Relaxed structures: In3ScO6

Shear strain was applied to In3ScO6 between [11-20] and [0001]. The strain is the decrease of the right angle between them, in hundredths of a radian. Only the atoms relaxed in the strained cells.

In3ScO6 (R-3), relaxed in PBEsol (Quantum ESPRESSO):
{"group": "R-3", "cell": {"a": 9.078, "c": 10.709}, "sites": [["In", "18f", 0.042, 0.7743, 0.2073], ["O", "18f", 0.0228, 0.8127, 0.4004], ["O", "18f", 0.0245, 0.8364, 0.8766], ["Sc", "3a", 0, 0, 0], ["Sc", "3b", 0, 0, 0.5]]}

In3ScO6 (R-3), +1.8% shear strain between [11-20] and [0001], relaxed in r2SCAN (VASP):
{"group": "P-1", "cell": {"a": 6.326, "b": 6.372, "c": 6.418, "alpha": 91.03, "beta": 91.46, "gamma": 91.88}, "sites": [["In", "2i", 0.0598, 0.5676, 0.7513], ["In", "2i", 0.2487, 0.94, 0.4323], ["In", "2i", 0.4344, 0.2497, 0.9388], ["O", "2i", 0.0401, 0.9013, 0.6892], ["O", "2i", 0.0993, 0.3128, 0.961], ["O", "2i", 0.189, 0.5897, 0.4238], ["O", "2i", 0.3123, 0.96, 0.1], ["O", "2i", 0.4141, 0.5771, 0.8089], ["O", "2i", 0.4221, 0.1896, 0.5886], ["Sc", "1a", 0, 0, 0], ["Sc", "1h", 0.5, 0.5, 0.5]]}

In3ScO6 (R-3), +1.8% shear strain between [11-20] and [0001], relaxed in PBEsol (Quantum ESPRESSO):
{"group": "P-1", "cell": {"a": 6.295, "b": 6.341, "c": 6.387, "alpha": 90.99, "beta": 91.42, "gamma": 91.84}, "sites": [["In", "2i", 0.0598, 0.5676, 0.7509], ["In", "2i", 0.2489, 0.94, 0.4323], ["In", "2i", 0.4344, 0.25, 0.9388], ["O", "2i", 0.0406, 0.9017, 0.6896], ["O", "2i", 0.0988, 0.3125, 0.9605], ["O", "2i", 0.1894, 0.5894, 0.4241], ["O", "2i", 0.3119, 0.9594, 0.0996], ["O", "2i", 0.4145, 0.5768, 0.8085], ["O", "2i", 0.4224, 0.19, 0.5882], ["Sc", "1a", 0, 0, 0], ["Sc", "1h", 0.5, 0.5, 0.5]]}

In3ScO6 (R-3), +3.6% shear strain between [11-20] and [0001], relaxed in r2SCAN (VASP):
{"group": "P-1", "cell": {"a": 6.28, "b": 6.372, "c": 6.465, "alpha": 90.61, "beta": 91.46, "gamma": 92.31}, "sites": [["In", "2i", 0.0592, 0.5682, 0.7515], ["In", "2i", 0.2483, 0.9404, 0.4316], ["In", "2i", 0.4358, 0.2504, 0.938], ["O", "2i", 0.0404, 0.9017, 0.6903], ["O", "2i", 0.0992, 0.3136, 0.9616], ["O", "2i", 0.1882, 0.5913, 0.4245], ["O", "2i", 0.3126, 0.9597, 0.1008], ["O", "2i", 0.4163, 0.5772, 0.8077], ["O", "2i", 0.4212, 0.1893, 0.589], ["Sc", "1a", 0, 0, 0], ["Sc", "1h", 0.5, 0.5, 0.5]]}

In3ScO6 (R-3), +3.6% shear strain between [11-20] and [0001], relaxed in PBEsol (Quantum ESPRESSO):
{"group": "P-1", "cell": {"a": 6.25, "b": 6.342, "c": 6.434, "alpha": 90.57, "beta": 91.42, "gamma": 92.27}, "sites": [["In", "2i", 0.0592, 0.5682, 0.7512], ["In", "2i", 0.2486, 0.9403, 0.4316], ["In", "2i", 0.4358, 0.2507, 0.9379], ["O", "2i", 0.041, 0.9022, 0.6907], ["O", "2i", 0.0987, 0.3133, 0.9611], ["O", "2i", 0.1885, 0.591, 0.4248], ["O", "2i", 0.3123, 0.9592, 0.1004], ["O", "2i", 0.4167, 0.5769, 0.8074], ["O", "2i", 0.4215, 0.1896, 0.5886], ["Sc", "1a", 0, 0, 0], ["Sc", "1h", 0.5, 0.5, 0.5]]}

In3ScO6 (R-3), +5.4% shear strain between [11-20] and [0001], relaxed in r2SCAN (VASP):
{"group": "P-1", "cell": {"a": 6.234, "b": 6.373, "c": 6.511, "alpha": 90.19, "beta": 91.46, "gamma": 92.75}, "sites": [["In", "2i", 0.0586, 0.5687, 0.7517], ["In", "2i", 0.248, 0.9407, 0.4309], ["In", "2i", 0.4373, 0.2512, 0.9373], ["O", "2i", 0.0407, 0.902, 0.6913], ["O", "2i", 0.0991, 0.3144, 0.9621], ["O", "2i", 0.1874, 0.5928, 0.425], ["O", "2i", 0.313, 0.9595, 0.1015], ["O", "2i", 0.4186, 0.5773, 0.8066], ["O", "2i", 0.4203, 0.189, 0.5893], ["Sc", "1a", 0, 0, 0], ["Sc", "1h", 0.5, 0.5, 0.5]]}

In3ScO6 (R-3), +5.4% shear strain between [11-20] and [0001], relaxed in PBEsol (Quantum ESPRESSO):
{"group": "P-1", "cell": {"a": 6.204, "b": 6.342, "c": 6.48, "alpha": 90.15, "beta": 91.42, "gamma": 92.71}, "sites": [["In", "2i", 0.0587, 0.5687, 0.7514], ["In", "2i", 0.2483, 0.9407, 0.4309], ["In", "2i", 0.4373, 0.2515, 0.9372], ["O", "2i", 0.0412, 0.9024, 0.6917], ["O", "2i", 0.0986, 0.3141, 0.9616], ["O", "2i", 0.1877, 0.5926, 0.4253], ["O", "2i", 0.3128, 0.959, 0.1012], ["O", "2i", 0.419, 0.577, 0.8062], ["O", "2i", 0.4206, 0.1893, 0.5889], ["Sc", "1a", 0, 0, 0], ["Sc", "1h", 0.5, 0.5, 0.5]]}
